Relaxed structures: P-3m1 Ta2C(0001) on P4/mmm MnPt(110)

7 cells of Ta2C(0001) on 4 of MnPt(110), with [1-540] along [1-10]; the film is strained by +2.6% and −2.6% in the plane and +0.2% along its normal. The learned potential PET-MAD placed the film on the substrate, for up to three pairs of terminations. DFT then relaxed up to 6 Å on each side of the interface, with the rest of the substrate held and the rest of the film rigid, and the same atoms of each slab alone.

The interface (21 C, 24 Mn, 24 Pt and 42 Ta atoms), relaxed in r2SCAN+rVV10:
111
Lattice="0 7.9918 0 -7.2976 -3.9959 0 0 0 38.4" pbc="T T F"
Mn -3.649 -1.998 6.91
Pt -5.473 0 6.91
Pt -1.824 0 6.91
Mn -3.649 1.998 6.91
Mn 0 1.998 6.91
Pt -5.473 3.996 6.91
Pt -1.824 3.996 6.91
Mn 0 5.994 6.91
Pt -5.473 -1.998 8.908
Mn -3.649 0 8.908
Mn 0 0 8.908
Pt -5.473 1.998 8.908
Pt -1.824 1.998 8.908
Mn -3.649 3.996 8.908
Mn 0 3.996 8.908
Pt -1.824 5.994 8.908
Mn -3.649 -1.998 10.905
Pt -5.473 0 10.905
Pt -1.824 0 10.905
Mn -3.649 1.998 10.905
Mn 0 1.998 10.905
Pt -5.473 3.996 10.905
Pt -1.824 3.996 10.905
Mn 0 5.994 10.905
Pt -5.474 -1.99 12.902
Mn -3.647 0.004 12.909
Mn -0.001 0.001 12.893
Pt -5.47 1.99 12.904
Pt -1.822 1.998 12.914
Mn -3.647 3.993 12.894
Mn 0 3.995 12.91
Pt -1.827 5.994 12.891
Mn -7.295 -1.997 14.937
Mn -3.648 -1.998 14.907
Pt -5.468 -0.005 14.911
Pt -1.807 -0.019 14.885
Mn -3.642 1.994 14.937
Pt -5.475 3.996 14.856
Pt -1.839 4.016 14.884
Mn -0.005 5.991 14.899
Mn -0.022 3.997 16.841
Pt -5.428 -1.998 16.943
Mn -3.596 0.001 16.858
Pt -5.516 1.989 16.914
Pt -1.811 2.001 16.927
Mn -7.258 3.987 16.865
Mn -3.699 3.968 16.854
Pt -1.832 5.976 16.954
Ta -3.448 -1.748 19.146
Ta -5.498 3.99 19.146
Ta -6.563 -1.166 19.201
Ta -1.391 0.533 19.171
Ta -4.452 1.167 19.204
Ta -2.326 3.46 19.181
Ta -0.252 5.714 19.154
C -6.932 -2.875 20.398
C -4.831 -0.572 20.4
C -2.728 1.719 20.419
C -5.854 2.283 20.434
C -0.637 4.009 20.445
C -3.782 4.562 20.43
C -1.704 6.827 20.416
Ta -5.181 -2.3 21.653
Ta -3.095 -0.022 21.662
Ta -6.216 0.557 21.669
Ta -1.01 2.267 21.661
Ta -4.126 2.85 21.662
Ta -7.26 3.411 21.655
Ta -2.046 5.127 21.664
Ta -3.47 -1.785 24.097
Ta -6.598 -1.214 24.097
Ta -1.385 0.498 24.097
Ta -4.513 1.069 24.097
Ta -2.428 3.352 24.097
Ta -5.555 3.923 24.097
Ta -0.343 5.636 24.097
C -6.946 -2.928 25.352
C -4.861 -0.644 25.352
C -2.776 1.639 25.352
C -5.903 2.21 25.352
C -0.691 3.922 25.352
C -3.818 4.493 25.352
C -1.733 6.777 25.352
Ta -5.208 -2.357 26.608
Ta -3.123 -0.074 26.608
Ta -6.25 0.497 26.608
Ta -1.038 2.21 26.608
Ta -4.165 2.78 26.608
Ta -7.293 3.351 26.608
Ta -2.08 5.064 26.608
Ta -3.489 -1.833 29.021
Ta -6.617 -1.262 29.021
Ta -1.404 0.45 29.021
Ta -4.532 1.021 29.021
Ta -2.447 3.304 29.021
Ta -5.574 3.875 29.021
Ta -0.362 5.588 29.021
C -6.966 -2.978 30.27
C -4.881 -0.694 30.27
C -2.796 1.589 30.27
C -5.924 2.16 30.27
C -0.711 3.873 30.27
C -3.839 4.443 30.27
C -1.754 6.727 30.27
Ta -5.227 -2.403 31.538
Ta -3.142 -0.119 31.538
Ta -6.269 0.451 31.538
Ta -1.056 2.164 31.538
Ta -4.184 2.735 31.538
Ta -2.099 5.018 31.538
Ta -0.014 7.302 31.538

The strained slab of P-3m1 Ta2C(0001) alone (21 C and 42 Ta atoms), relaxed in r2SCAN+rVV10:
63
Lattice="0 7.9918 0 -7.2976 -3.9959 0 0 0 25.6" pbc="T T F"
Ta -3.393 -1.685 6.631
Ta -6.52 -1.114 6.632
Ta -1.308 0.598 6.631
Ta -4.435 1.169 6.632
Ta -2.35 3.452 6.632
Ta -5.478 4.023 6.631
Ta -0.265 5.736 6.632
C -6.883 -2.833 7.851
C -4.798 -0.549 7.851
C -2.713 1.734 7.851
C -5.841 2.305 7.851
C -0.628 4.017 7.851
C -3.756 4.588 7.851
C -1.67 6.872 7.851
Ta -5.157 -2.274 9.098
Ta -3.072 0.009 9.098
Ta -6.2 0.58 9.098
Ta -0.987 2.293 9.098
Ta -4.115 2.864 9.098
Ta -7.242 3.434 9.098
Ta -2.03 5.147 9.098
Ta -3.446 -1.766 11.545
Ta -6.574 -1.195 11.545
Ta -1.361 0.517 11.545
Ta -4.489 1.088 11.545
Ta -2.404 3.371 11.545
Ta -5.531 3.942 11.545
Ta -0.319 5.655 11.545
C -6.922 -2.908 12.8
C -4.837 -0.625 12.8
C -2.752 1.658 12.8
C -5.879 2.229 12.8
C -0.667 3.942 12.8
C -3.794 4.513 12.8
C -1.709 6.796 12.8
Ta -5.184 -2.338 14.056
Ta -3.099 -0.054 14.056
Ta -6.226 0.516 14.056
Ta -1.014 2.229 14.056
Ta -4.141 2.8 14.056
Ta -7.269 3.371 14.056
Ta -2.056 5.083 14.056
Ta -3.465 -1.814 16.469
Ta -6.593 -1.243 16.469
Ta -1.38 0.469 16.469
Ta -4.508 1.04 16.469
Ta -2.423 3.324 16.469
Ta -5.55 3.895 16.469
Ta -0.338 5.607 16.469
C -6.942 -2.958 17.719
C -4.857 -0.675 17.719
C -2.772 1.608 17.719
C -5.9 2.179 17.719
C -0.687 3.892 17.719
C -3.815 4.463 17.719
C -1.73 6.746 17.719
Ta -5.202 -2.384 18.986
Ta -3.118 -0.1 18.986
Ta -6.245 0.471 18.986
Ta -1.032 2.183 18.986
Ta -4.16 2.754 18.986
Ta -7.288 3.325 18.986
Ta -2.075 5.037 18.986
